Relaxed point defects in TaGe2 (P6222)

Each is one defect in a periodic cell, named by the atoms that it adds and removes. Nearby atoms may have rearranged, and its site needn't be the most stable one. Unless it was free, the lattice is the bulk crystal's, which may come from another functional.

Ru in place of one Ta atom (Ge48RuTa23), relaxed in r2SCAN:
72
Lattice="4.9704 8.609 0 4.9704 -8.609 0 0 0 -13.488" pbc="T T T"
Ge 4.975 -7.195 -13.473
Ge 2.489 -2.89 -13.487
Ge 4.971 -1.409 -13.473
Ge 7.459 2.901 -13.487
Ta 4.974 4.306 -13.475
Ge 1.246 -0.665 -11.26
Ge 3.732 0.67 -11.261
Ta 6.193 -6.44 -11.228
Ge 3.715 -5.008 -11.241
Ge 6.232 -3.595 -11.241
Ta 3.754 -2.164 -11.229
Ge 6.203 -0.7 -11.229
Ge 8.716 0.705 -11.23
Ta 6.183 2.149 -11.247
Ge 3.711 3.588 -11.238
Ge 6.237 5.025 -11.239
Ta 3.765 6.465 -11.247
Ta 3.732 -6.454 -8.99
Ge 6.24 -5.005 -8.983
Ge 3.708 -3.599 -8.983
Ta 1.251 -2.143 -8.995
Ta 6.216 -2.15 -8.989
Ge 3.757 -0.706 -8.985
Ge 8.733 -0.704 -8.989
Ge 1.22 0.71 -8.984
Ge 6.185 0.709 -8.988
Ta 3.726 2.148 -8.996
Ge 6.24 3.597 -8.994
Ge 3.708 5.017 -8.994
Ge 4.976 -7.194 -6.744
Ta 4.974 -4.303 -6.74
Ge 2.488 -2.893 -6.743
Ge 7.459 -2.892 -6.743
Ge 4.971 -1.412 -6.744
Ta 2.488 0.002 -6.743
Ta 7.459 0.002 -6.743
Ge 4.971 1.415 -6.742
Ge 2.488 2.897 -6.743
Ge 7.459 2.895 -6.743
Ta 4.974 4.307 -6.746
Ge 4.976 7.198 -6.742
Ge 3.708 -5.013 -4.492
Ge 6.24 -3.593 -4.492
Ta 3.726 -2.144 -4.49
Ge 1.22 -0.707 -4.501
Ge 6.185 -0.705 -4.497
Ge 3.757 0.709 -4.5
Ge 8.734 0.708 -4.497
Ta 1.251 2.147 -4.49
Ta 6.216 2.154 -4.496
Ge 3.707 3.603 -4.503
Ge 6.239 5.009 -4.502
Ta 3.732 6.458 -4.497
Ge 8.716 -0.702 -2.256
Ge 6.202 0.704 -2.256
Ta 3.754 2.169 -2.258
Ta 6.194 6.444 -2.256
Ta 3.765 -6.46 -2.239
Ge 6.237 -5.021 -2.247
Ge 3.711 -3.585 -2.247
Ta 6.183 -2.145 -2.239
Ge 3.731 -0.667 -2.225
Ge 1.246 0.669 -2.224
Ge 6.233 3.6 -2.244
Ge 3.716 5.013 -2.245
Ta 4.974 -4.302 -0.01
Ge 7.459 -2.897 0.001
Ru 2.489 0.001 0.001
Ta 7.459 0.002 0.001
Ge 4.972 1.414 -0.012
Ge 2.489 2.894 0.001
Ge 4.977 7.2 -0.012
